Relaxed structures from a DFT study of an O vacancy near the interface of amorphous Al2O3 on amorphous InGaZnO4

They can include metastable forms and reference structures, such as a clean host or a free molecule. Learned potentials proposed many of the starting structures, and made any amorphous part.

A periodic cell (Al52Ga20In20O157Zn20, charge +2), relaxed in r2SCAN:
269
Lattice="11 0 0 0 11 0 0 0 25.6374" pbc="T T T"
O 7.467 9.57 0.155
O 0.497 9.968 0.207
Ga 8.358 3.81 0.291
In 2.617 3.92 0.508
In 9.439 9.689 0.472
Zn 6.786 0.27 0.746
Zn 3.563 0.506 0.746
O 5.81 7.212 0.818
Ga 5.685 5.264 1.109
O 9.089 5.431 1.1
In 0.064 6.115 1.132
In 3.631 7.529 1.081
O 1.408 7.686 1.126
O 5.759 3.214 1.182
O 3.844 5.412 1.288
O 9.103 2.776 1.618
O 3.273 9.778 1.625
O 3.055 2.176 1.696
Zn 0.011 2.882 1.674
O 0.36 0.95 1.764
Zn 1.412 9.507 1.956
O 0.979 4.453 2.191
O 5.66 0.278 2.389
O 8.793 10.572 2.378
Ga 5.707 2.135 2.608
O 6.403 5.471 2.917
Zn 8.489 5.57 2.926
Ga 10.35 0.219 3.117
O 4.277 7.696 3.103
Ga 2.802 2.012 3.496
Zn 8.847 2.753 3.519
O 0.252 9.582 3.537
In 4.218 9.878 3.51
O 0.727 6.739 3.635
O 7.151 1.987 3.741
O 8.6 7.409 3.679
In 6.326 7.418 3.835
O 4.547 2.713 3.949
Ga 1.236 4.905 3.994
Ga 10.342 7.93 4.133
O 2.793 0.315 4.175
Zn 4.98 4.836 4.216
In 7.383 10.908 4.187
O 9.268 4.445 4.323
Zn 2.75 7.168 4.264
O 1.61 3.03 4.411
O 10.08 1.385 4.516
O 6.004 9.358 4.519
O 3.102 5.285 4.616
Zn 1.554 10.033 5.063
O 3.03 8.787 5.213
Ga 5.585 2.358 5.557
O 6.215 4.103 5.592
O 8.725 10.07 5.6
Zn 0.062 2.898 5.657
O 5.573 6.751 5.799
O 0.702 4.891 5.871
O 10.6 8.155 5.912
O 6.59 0.912 5.963
In 8.33 4.507 6.14
In 2.657 4.073 6.41
In 9.763 0.545 6.633
O 3.999 2.323 6.581
In 4.665 8.448 6.613
O 0.825 10.709 6.741
Zn 0.106 6.456 6.791
O 9.482 2.696 6.915
In 8.731 8.37 6.923
Zn 2.609 0.916 7.071
O 1.337 2.562 7.214
O 9.111 6.245 7.229
O 4.278 10.458 7.191
Zn 5.667 5.376 7.326
O 1.516 7.473 7.649
O 6.834 8.799 7.698
In 6.39 10.921 7.758
O 7.313 4.323 7.943
Ga 0.801 9.161 7.854
O 3.986 4.535 7.957
O 8.459 0.383 8.331
Ga 4.331 2.714 8.526
O 10.074 8.929 8.583
O 6 1.872 8.668
In 8.05 2.506 8.655
O 4.215 8.245 8.734
In 0.247 3.101 8.926
O 3.268 1.145 9.004
Ga 3.827 10.117 9.024
Zn 8.336 5.556 9.056
O 5.947 6.119 9.239
O 1.964 9.725 9.25
O 10.929 1.097 9.421
Zn 2.346 7.373 9.353
O 9.424 3.852 9.662
In 6.22 8.17 9.684
O 5.586 10.348 9.808
Zn 1.654 0.485 10.02
O 1.71 3.983 10.036
O 8.275 7.128 10.213
Ga 9.994 7.903 10.174
O 4.497 3.417 10.35
Ga 4.73 5.28 10.336
In 9.414 0.153 10.436
O 0.465 6.891 10.413
Zn 5.959 1.28 10.569
O 7.926 1.637 10.675
O 3.256 6.424 10.714
Ga 2.856 3.045 11.217
O 9.768 9.346 11.345
O 2.132 1.418 11.609
In 1.172 5.366 11.665
In 9.132 2.983 11.764
O 3.373 9.324 11.816
O 5.44 5.912 12.011
Zn 7.503 6.364 11.997
Ga 4.209 7.5 11.982
O 5.89 8.47 11.968
O 5.152 1.218 12.271
O 10.969 3.644 12.294
Zn 4.946 10.318 12.403
O 10.079 0.995 12.474
O 8.122 4.64 12.454
O 2.815 4.253 12.572
Ga 0.884 1.247 12.933
Ga 9.798 8.933 13.157
O 8.29 7.782 13.254
Ga 2.258 9.082 13.287
Zn 4.359 4.897 13.447
O 0.529 8.252 13.446
O 3.237 7.315 13.503
Ga 5.945 2.021 13.686
O 7.816 2.189 13.719
O 0.523 5.608 13.681
Ga 6.675 8.46 13.801
O 1.497 10.743 13.821
O 5.882 3.826 14.012
Al 0.042 3.975 14.107
Al 7.731 4.095 14.088
O 6.232 10.212 14.067
O 0.805 2.371 14.35
O 9.517 9.988 14.624
Al 0.62 6.979 14.695
In 9.312 1.102 14.8
O 9.402 3.776 14.873
O 7.456 5.604 15.068
O 3.09 9.239 15.069
O 5.716 7.622 15.235
O 4.124 5.696 15.348
Al 3.632 7.516 15.321
O 5.333 1.466 15.378
Al 1.916 10.459 15.561
O 10.195 7.269 15.67
Al 6.18 10.941 15.682
O 3.056 3.38 15.789
O 1.972 6.771 15.758
Al 5.818 5.719 15.854
O 0.666 4.237 16.027
Al 1.389 2.49 16.076
Al 2.454 5.036 16.067
Al 8.626 6.52 16.089
Al 9.825 9.016 16.131
O 7.824 0.332 16.226
O 2.247 0.979 16.294
Al 4.594 2.774 16.402
O 8.163 8.285 16.356
O 0.492 9.686 16.357
O 10.511 1.864 16.529
Al 9.792 3.567 16.698
O 5.736 4.12 16.785
O 5.527 9.767 16.811
Al 6.503 8.239 16.952
O 8.927 5.152 17.214
O 8.063 2.819 17.269
O 3.957 7.678 17.289
O 6.657 6.41 17.387
Al 7.269 4.335 17.643
Al 7.896 1.157 17.789
O 2.513 5.2 17.84
O 2.752 10.187 17.754
O 4.303 1.951 17.924
Al 4.195 9.317 17.869
Al 2.652 1.056 18.139
O 1.54 2.572 18.052
Al 1.015 9.601 18.061
Al 2.726 6.872 18.315
O 10.328 3.521 18.519
O 10.172 9.101 18.497
Al 10.882 1.782 18.637
O 1.377 7.964 18.567
O 6.486 0.54 18.664
Al 1.165 4.297 18.652
O 6.74 8.511 18.736
O 9.312 0.818 18.782
O 0.856 0.197 18.851
O 0.135 5.75 18.917
Al 9.464 5.06 19.223
Al 7.213 6.801 19.168
O 8.954 6.85 19.331
Al 10.706 7.449 19.265
O 7.47 4.757 19.353
Al 5.127 1.538 19.474
Al 9.487 10.291 19.646
O 4.562 9.356 19.66
Al 6.393 9.986 19.805
O 3.351 0.921 19.896
O 3.473 6.736 19.922
O 1.912 4.228 20.337
O 5.973 6.405 20.39
O 0.453 1.91 20.464
O 6.003 2.816 20.479
O 8.009 10.158 20.53
Al 0.974 0.2 20.73
Al 4.851 7.773 20.737
Al 6.177 4.638 20.812
O 5.583 0.369 20.897
O 2.096 9.782 20.904
Al 3.779 10.512 20.941
O 9.754 4.74 20.969
Al 2.967 5.477 21.045
O 0.109 7.499 21.003
O 10.46 10.338 21.083
Al 1.317 3.003 21.469
O 6.193 8.791 21.504
O 4.4 4.605 21.668
Al 6.603 1.659 21.832
Al 0.052 5.802 21.814
Al 1.69 8.153 21.763
O 3.619 8.159 22.024
O 1.821 6.259 22.139
Al 7.599 9.612 22.157
O 8.29 2.303 22.292
O 7.219 4.835 22.345
Al 8.895 4.131 22.399
O 2.71 2.451 22.487
O 0.956 0.471 22.603
O 0.418 3.946 22.628
O 3.878 10.913 22.76
Al 4.158 3.374 22.919
Al 10.64 10.185 22.855
O 7.006 0.1 23.046
O 9.079 9.088 23.039
O 5.627 2.401 23.147
O 9.864 5.947 23.168
Al 2.487 0.856 23.291
O 0.791 8.82 23.281
Al 4.164 7.87 23.645
Al 6.635 5.746 23.753
O 5.078 6.426 23.776
Al 9.314 7.46 23.808
Al 5.351 10.794 23.755
Al 8.656 1.667 23.931
O 9.332 3.521 24.233
O 7.615 7.172 24.222
Al 0.124 3.948 24.324
O 5.343 9.094 24.278
O 9.933 0.427 24.379
O 4.08 3.486 24.686
O 2.863 8.034 24.787
O 2.249 0.643 24.973
Al 5.695 2.61 25.04
Al 1.109 8.398 25.013
O 5.172 0.793 25.235
O 7.48 1.957 25.236
O 6.775 4.646 25.185
O 1.058 5.148 25.191
Al 6.549 8.19 25.221
O 10.252 7.806 25.292
O 0.606 2.605 25.372
Al 0.58 0.804 25.545

A periodic cell (Al52Ga20In20O157Zn20, charge +2), relaxed in r2SCAN:
269
Lattice="11 0 0 0 11 0 0 0 25.6374" pbc="T T T"
O 7.462 9.604 0.145
O 0.521 9.986 0.183
Ga 8.331 3.904 0.348
In 9.44 9.83 0.409
In 2.591 3.934 0.508
Zn 3.503 0.518 0.726
Zn 6.761 0.293 0.75
O 5.785 7.247 0.808
Ga 5.656 5.302 1.111
O 9.075 5.51 1.143
In 3.615 7.562 1.096
O 1.401 7.71 1.135
O 5.691 3.25 1.172
In 0.057 6.152 1.161
O 3.815 5.441 1.276
O 9.078 2.838 1.643
O 3.247 9.808 1.64
O 3.049 2.183 1.701
Zn 10.986 2.91 1.711
O 0.365 0.977 1.802
Zn 1.377 9.534 1.949
O 0.973 4.481 2.197
O 5.655 0.301 2.405
O 8.765 10.622 2.382
Ga 5.666 2.164 2.596
O 6.382 5.505 2.917
Zn 8.471 5.608 2.969
Ga 10.325 0.241 3.131
O 4.263 7.723 3.114
Ga 2.783 2.03 3.499
Zn 8.81 2.775 3.542
O 0.229 9.605 3.547
In 4.198 9.907 3.52
O 0.695 6.761 3.641
O 8.57 7.432 3.747
O 7.101 2.034 3.754
In 6.308 7.446 3.859
O 4.523 2.748 3.951
Ga 1.221 4.928 4.004
O 2.786 0.345 4.211
Zn 4.965 4.857 4.214
Ga 10.322 7.963 4.154
In 7.362 10.934 4.177
O 9.264 4.463 4.339
Zn 2.733 7.191 4.27
O 1.589 3.051 4.407
O 10.053 1.413 4.528
O 5.978 9.389 4.536
O 3.087 5.309 4.621
Zn 1.532 10.053 5.069
O 3.007 8.807 5.222
Ga 5.603 2.385 5.536
O 6.214 4.138 5.592
O 8.713 10.082 5.589
Zn 0.061 2.91 5.663
O 5.551 6.773 5.807
O 0.697 4.909 5.885
O 10.601 8.18 5.934
O 6.606 0.941 5.971
In 8.332 4.528 6.156
In 2.658 4.091 6.416
In 9.746 0.559 6.627
O 4.015 2.347 6.576
In 4.643 8.466 6.618
O 0.808 10.728 6.749
Zn 0.102 6.473 6.804
O 9.494 2.715 6.937
In 8.725 8.39 6.93
Zn 2.627 0.929 7.051
O 1.347 2.571 7.211
O 9.105 6.265 7.243
O 4.274 10.476 7.195
Zn 5.664 5.389 7.318
O 1.509 7.49 7.66
O 6.83 8.816 7.702
In 6.385 10.934 7.755
O 7.308 4.327 7.949
Ga 0.788 9.177 7.856
O 3.987 4.551 7.967
O 8.456 0.39 8.333
Ga 4.336 2.721 8.517
O 10.066 8.948 8.604
O 6.003 1.878 8.674
In 8.05 2.513 8.663
O 4.21 8.261 8.738
In 0.237 3.117 8.912
O 3.268 1.157 8.996
Ga 3.822 10.132 9.033
Zn 8.324 5.567 9.063
O 5.952 6.133 9.229
O 1.958 9.741 9.25
O 10.913 1.123 9.444
Zn 2.341 7.395 9.364
O 9.418 3.866 9.668
In 6.219 8.182 9.682
O 5.583 10.357 9.816
Zn 1.645 0.506 9.998
O 1.7 3.999 10.026
O 8.275 7.138 10.222
Ga 9.992 7.916 10.194
O 4.498 3.42 10.343
Ga 4.728 5.282 10.31
In 9.407 0.145 10.437
O 0.468 6.911 10.43
Zn 5.957 1.293 10.571
O 7.929 1.638 10.683
O 3.257 6.422 10.704
Ga 2.85 3.057 11.197
O 9.76 9.352 11.375
O 2.132 1.431 11.591
In 1.178 5.377 11.666
In 9.142 2.987 11.757
O 3.393 9.306 11.791
O 5.443 5.9 11.996
Zn 7.506 6.36 11.992
Ga 4.222 7.485 11.974
O 5.907 8.455 11.968
O 5.156 1.208 12.273
O 10.974 3.65 12.294
Zn 4.966 10.304 12.382
O 10.077 0.998 12.501
O 8.122 4.635 12.454
O 2.814 4.253 12.565
Ga 0.891 1.26 12.918
Ga 9.806 8.931 13.193
O 8.307 7.762 13.272
Ga 2.271 9.069 13.256
Zn 4.366 4.885 13.429
O 0.544 8.25 13.444
O 3.239 7.301 13.489
Ga 5.947 2.012 13.685
O 7.817 2.185 13.73
O 0.545 5.608 13.694
Ga 6.691 8.446 13.803
O 1.525 10.746 13.773
O 5.882 3.817 14.01
Al 0.054 3.976 14.104
Al 7.734 4.081 14.085
O 6.247 10.199 14.055
O 0.828 2.376 14.343
Al 0.642 6.986 14.702
O 9.533 9.965 14.677
In 9.316 1.073 14.783
O 9.414 3.784 14.868
O 3.13 9.243 15.033
O 7.458 5.586 15.069
O 5.717 7.603 15.227
O 4.127 5.686 15.335
Al 3.65 7.513 15.304
O 5.328 1.448 15.373
Al 1.952 10.468 15.498
O 10.227 7.258 15.692
Al 6.182 10.924 15.667
O 3.067 3.373 15.788
Al 5.817 5.703 15.846
O 1.993 6.775 15.769
O 0.679 4.231 16.038
Al 1.405 2.484 16.064
Al 2.47 5.032 16.06
Al 8.655 6.504 16.051
O 7.815 0.336 16.211
Al 9.854 8.997 16.219
O 2.27 0.97 16.273
O 8.164 8.246 16.331
O 0.563 9.66 16.295
Al 4.602 2.76 16.397
O 10.52 1.857 16.517
Al 9.793 3.561 16.685
O 5.737 4.106 16.777
O 5.553 9.744 16.801
Al 6.518 8.21 16.941
O 8.931 5.152 17.208
O 8.064 2.824 17.261
O 3.967 7.669 17.288
O 6.635 6.385 17.396
Al 7.268 4.345 17.631
Al 7.881 1.162 17.767
O 2.527 5.188 17.838
O 2.805 10.188 17.751
O 4.32 1.948 17.93
Al 4.232 9.3 17.869
O 1.549 2.556 18.035
Al 1.08 9.599 17.984
Al 2.674 1.05 18.118
Al 2.724 6.867 18.296
O 10.126 9.075 18.302
O 10.331 3.504 18.507
O 1.374 7.972 18.542
Al 10.881 1.76 18.584
Al 1.156 4.282 18.612
O 6.492 0.524 18.662
O 9.312 0.792 18.726
O 6.762 8.499 18.728
O 0.875 0.181 18.775
O 0.132 5.742 18.858
Al 9.464 5.053 19.2
Al 7.214 6.78 19.164
Al 10.712 7.434 19.205
O 7.483 4.752 19.347
O 8.96 6.856 19.33
Al 5.145 1.527 19.481
Al 9.453 10.236 19.519
O 4.579 9.33 19.66
Al 6.402 9.966 19.806
O 3.34 0.911 19.892
O 3.438 6.731 19.926
O 1.86 4.194 20.319
O 0.431 1.849 20.44
O 5.961 6.371 20.379
O 6.051 2.785 20.492
O 8.033 10.165 20.517
Al 1.002 0.154 20.632
Al 4.863 7.748 20.736
Al 6.193 4.608 20.821
O 5.575 0.347 20.894
O 9.763 4.742 20.945
O 0.153 7.477 20.945
O 2.13 9.746 20.882
O 10.534 10.171 20.866
Al 3.798 10.508 20.931
Al 2.962 5.414 21.005
Al 1.238 2.983 21.452
O 6.226 8.763 21.474
O 4.381 4.535 21.634
Al 1.778 8.059 21.701
Al 0.043 5.811 21.782
Al 6.624 1.636 21.875
O 3.643 8.116 22.027
O 1.824 6.185 22.113
Al 7.598 9.62 22.145
O 8.306 2.312 22.384
Al 8.934 4.151 22.415
O 7.234 4.833 22.353
O 2.624 2.403 22.47
O 0.855 0.335 22.571
O 0.319 3.884 22.642
Al 10.734 9.904 22.585
O 3.832 10.896 22.752
Al 4.101 3.315 22.898
O 6.959 0.068 23.03
O 9.128 9.103 22.991
O 5.58 2.361 23.144
O 9.85 5.968 23.132
O 0.843 8.672 23.224
Al 2.393 0.792 23.256
O 5.067 6.399 23.747
Al 4.164 7.849 23.66
Al 6.637 5.761 23.752
Al 9.313 7.464 23.824
Al 5.311 10.794 23.752
Al 8.681 1.793 24.068
O 7.603 7.217 24.195
O 9.322 3.595 24.316
O 5.333 9.09 24.264
Al 0.123 3.987 24.358
O 9.86 0.625 24.728
O 4.035 3.48 24.662
O 2.865 8.047 24.797
O 2.196 0.683 24.946
Al 5.632 2.596 25.046
Al 1.102 8.394 25.013
O 5.128 0.78 25.24
O 6.779 4.725 25.223
O 1.037 5.224 25.181
Al 6.55 8.224 25.229
O 7.401 2.012 25.267
O 10.246 7.854 25.278
O 0.657 2.683 25.428
Al 0.541 0.856 25.577

A periodic cell (Al52Ga20In20O157Zn20), relaxed in r2SCAN:
269
Lattice="11 0 0 0 11 0 0 0 25.6374" pbc="T T T"
O 0.77 10.161 0.049
O 7.603 9.323 0.402
In 2.568 3.866 0.458
Zn 3.515 0.461 0.681
O 5.731 7.139 0.656
Zn 6.995 0.067 0.973
O 5.844 3.172 1.088
Ga 5.689 5.255 1.089
In 3.64 7.525 1.077
O 1.51 7.853 1.189
O 3.837 5.351 1.292
Zn 10.828 3.09 1.442
In 0.291 6.198 1.454
In 9.187 8.522 1.502
O 0.171 1.185 1.559
O 8.962 3.507 1.614
O 3.258 2.152 1.744
O 9.211 6.383 1.656
O 3.294 9.835 1.666
Zn 1.355 9.733 1.853
O 1.104 4.305 2.182
O 8.496 0.028 2.388
O 5.634 0.292 2.439
Ga 5.453 2.144 2.511
Ga 10.192 0.513 2.912
O 6.356 5.509 2.896
O 4.245 7.681 3.128
Zn 8.384 5.689 3.183
Ga 2.755 2.039 3.513
Zn 8.607 2.904 3.459
O 0.279 10.064 3.491
O 0.843 6.583 3.567
In 4.181 9.884 3.552
O 6.902 2.197 3.759
O 4.459 2.8 3.962
Ga 1.348 4.842 3.99
Zn 4.896 4.778 4.012
In 7.215 0.023 4.107
Zn 2.597 7.191 4.079
Ga 9.941 8.731 4.083
O 2.896 0.413 4.309
In 5.973 7.344 4.336
O 9.915 1.579 4.405
O 9.299 4.42 4.424
O 1.558 2.998 4.459
O 5.954 9.418 4.534
O 3.141 5.276 4.644
O 7.913 6.908 4.982
Zn 1.501 10.233 5.028
O 2.812 8.823 5.08
O 8.792 9.981 5.223
Ga 5.699 2.488 5.461
Zn 10.913 3.105 5.597
O 6.123 4.305 5.578
O 10.563 8.217 5.745
O 0.799 4.926 5.934
O 6.652 0.977 5.956
In 8.192 4.999 6.055
O 5.069 6.88 6.186
In 9.687 0.575 6.352
In 2.726 4.049 6.419
O 4.155 2.35 6.607
Zn 0.232 6.6 6.567
In 8.634 8.22 6.717
O 0.694 10.769 6.717
In 3.757 8.285 6.879
Zn 2.717 0.965 7.032
O 9.671 2.61 7.035
O 1.458 2.512 7.177
O 4.08 10.404 7.254
Zn 5.581 5.406 7.4
O 9.361 6.299 7.398
O 1.662 7.709 7.571
In 6.271 10.843 7.639
O 6.997 8.845 7.801
O 7.364 4.413 7.877
Ga 0.736 9.315 7.871
O 8.415 0.359 8.045
O 3.946 4.515 8.066
In 8.057 2.514 8.5
Ga 4.387 2.709 8.553
O 10.043 9.012 8.619
O 6.047 1.843 8.651
In 0.234 3.014 8.794
O 4.109 8.335 8.997
O 3.29 1.161 9.117
Zn 8.525 5.478 9.068
Ga 3.802 10.229 9.169
O 5.872 6.138 9.275
O 1.877 9.775 9.323
Zn 2.211 7.606 9.548
O 10.9 1.125 9.626
O 9.417 3.767 9.635
In 6.22 8.163 9.648
O 5.63 10.369 9.776
In 9.33 10.861 9.899
O 1.702 3.865 9.995
Zn 1.611 0.513 10.15
O 8.288 7.045 10.225
Ga 9.957 7.865 10.151
Ga 4.654 5.272 10.331
O 4.547 3.4 10.378
O 0.472 6.907 10.369
O 8.047 1.432 10.549
Zn 6.083 1.226 10.552
O 3.175 6.419 10.753
Ga 2.887 2.976 11.18
O 9.757 9.356 11.287
In 1.242 5.32 11.567
O 2.187 1.382 11.735
In 9.178 2.786 11.682
O 3.359 9.36 11.834
O 5.419 5.919 12.007
Zn 7.5 6.239 11.955
Ga 4.204 7.502 11.975
O 5.871 8.486 11.951
O 5.228 1.207 12.247
O 10.94 3.682 12.158
O 8.134 4.499 12.382
Zn 4.978 10.319 12.402
O 2.863 4.228 12.503
O 10.145 1.116 12.819
Ga 0.968 1.287 13.1
Ga 9.796 8.911 13.081
O 8.297 7.727 13.19
Ga 2.28 9.123 13.336
Zn 4.36 4.882 13.436
O 0.555 8.252 13.405
O 3.262 7.346 13.517
Ga 5.942 2.028 13.694
O 0.64 5.561 13.654
O 7.798 2.175 13.79
Ga 6.694 8.426 13.752
Al 0.003 3.967 13.901
O 5.885 3.832 14.012
O 1.515 10.752 13.952
Al 7.771 4.049 14.053
O 6.263 10.183 14.062
O 1.024 2.611 14.356
Al 0.685 6.952 14.633
O 9.498 9.913 14.569
In 9.32 1.05 14.807
O 9.486 3.849 14.842
O 7.48 5.569 15.031
O 3.116 9.229 15.111
O 5.761 7.607 15.22
Al 3.671 7.507 15.328
O 5.338 1.441 15.386
O 4.157 5.691 15.35
O 10.233 7.21 15.577
O 1.999 6.76 15.749
Al 1.95 10.425 15.69
Al 6.211 10.921 15.667
Al 5.854 5.674 15.84
O 3.087 3.395 15.867
Al 8.679 6.457 16.036
Al 9.852 8.948 16.018
Al 1.404 2.524 16.126
Al 2.503 5.051 16.123
O 7.854 0.273 16.24
O 2.242 0.994 16.332
O 10.545 1.875 16.436
Al 4.613 2.743 16.434
O 0.714 4.26 16.411
O 8.226 8.215 16.362
O 0.46 9.655 16.413
Al 9.86 3.572 16.697
O 5.773 4.082 16.793
O 5.56 9.752 16.8
Al 6.544 8.215 16.927
O 8.098 2.772 17.228
O 8.939 5.125 17.195
O 4 7.681 17.284
O 6.664 6.386 17.376
Al 7.321 4.285 17.632
O 2.737 10.145 17.71
Al 7.94 1.124 17.791
O 4.302 1.895 17.939
O 2.623 5.231 17.885
Al 4.222 9.323 17.857
O 1.548 2.534 18.133
Al 0.99 9.565 18.132
Al 2.636 1.024 18.179
Al 2.794 6.894 18.342
Al 1.162 4.324 18.51
O 10.283 3.475 18.579
O 1.402 7.918 18.567
O 6.521 0.517 18.677
O 6.808 8.507 18.706
O 10.232 9.077 18.651
O 9.359 0.806 18.794
Al 10.919 1.796 18.765
O 0.895 0.195 18.897
O 0.115 5.719 18.918
Al 7.249 6.795 19.13
O 7.506 4.686 19.35
Al 9.479 5.016 19.313
Al 10.725 7.411 19.305
O 8.968 6.804 19.38
Al 5.116 1.459 19.472
O 4.617 9.338 19.636
Al 9.545 10.306 19.713
Al 6.445 9.952 19.805
O 3.392 0.81 19.92
O 3.543 6.772 19.939
O 1.915 4.272 20.277
O 6.013 6.384 20.335
O 5.97 2.79 20.427
O 0.481 1.915 20.548
O 8.048 10.166 20.545
Al 4.915 7.754 20.74
Al 1.034 0.2 20.791
Al 6.165 4.626 20.753
O 5.634 0.319 20.93
O 2.081 9.722 20.851
Al 3.002 5.474 20.994
O 0.15 7.45 21.021
Al 3.782 10.368 21.011
O 9.741 4.742 21.1
O 10.49 10.408 21.153
Al 1.373 3.074 21.459
O 6.281 8.744 21.457
O 4.433 4.586 21.597
Al 6.545 1.67 21.743
Al 1.704 8.159 21.785
Al 0.162 5.806 21.887
O 3.721 8.345 21.996
O 1.972 6.331 22.125
Al 7.688 9.512 22.14
O 8.235 2.179 22.229
Al 8.774 3.928 22.337
O 7.184 4.763 22.288
O 2.797 2.472 22.381
O 1.123 0.409 22.618
O 0.624 4.093 22.641
O 3.934 10.922 22.82
Al 4.201 3.397 22.887
Al 10.703 10.204 22.924
O 9.15 9.051 23
O 7.122 0.006 23.123
O 5.619 2.319 23.127
Al 2.584 0.956 23.301
O 0.828 8.805 23.277
O 10.283 6.105 23.396
O 5.148 6.456 23.533
Al 4.217 7.894 23.619
Al 8.443 1.187 23.739
Al 6.695 5.767 23.683
Al 5.41 10.763 23.795
Al 9.479 7.546 23.925
O 10 0.481 24.124
O 9.25 3.859 24.089
O 7.732 7.14 24.196
O 5.468 9.067 24.249
Al 0.022 4.359 24.263
O 4.108 3.475 24.651
O 2.924 8.058 24.766
O 2.296 1.105 24.98
Al 5.642 2.492 25.026
O 7.538 1.907 25.104
O 6.771 4.721 25.143
Al 1.143 8.523 25.055
O 0.405 2.805 25.206
Al 6.635 8.141 25.211
O 5.262 0.707 25.293
O 1.086 5.286 25.342
Al 0.494 0.93 25.368
O 10.348 7.958 25.402
Ga 8.194 3.604 25.627
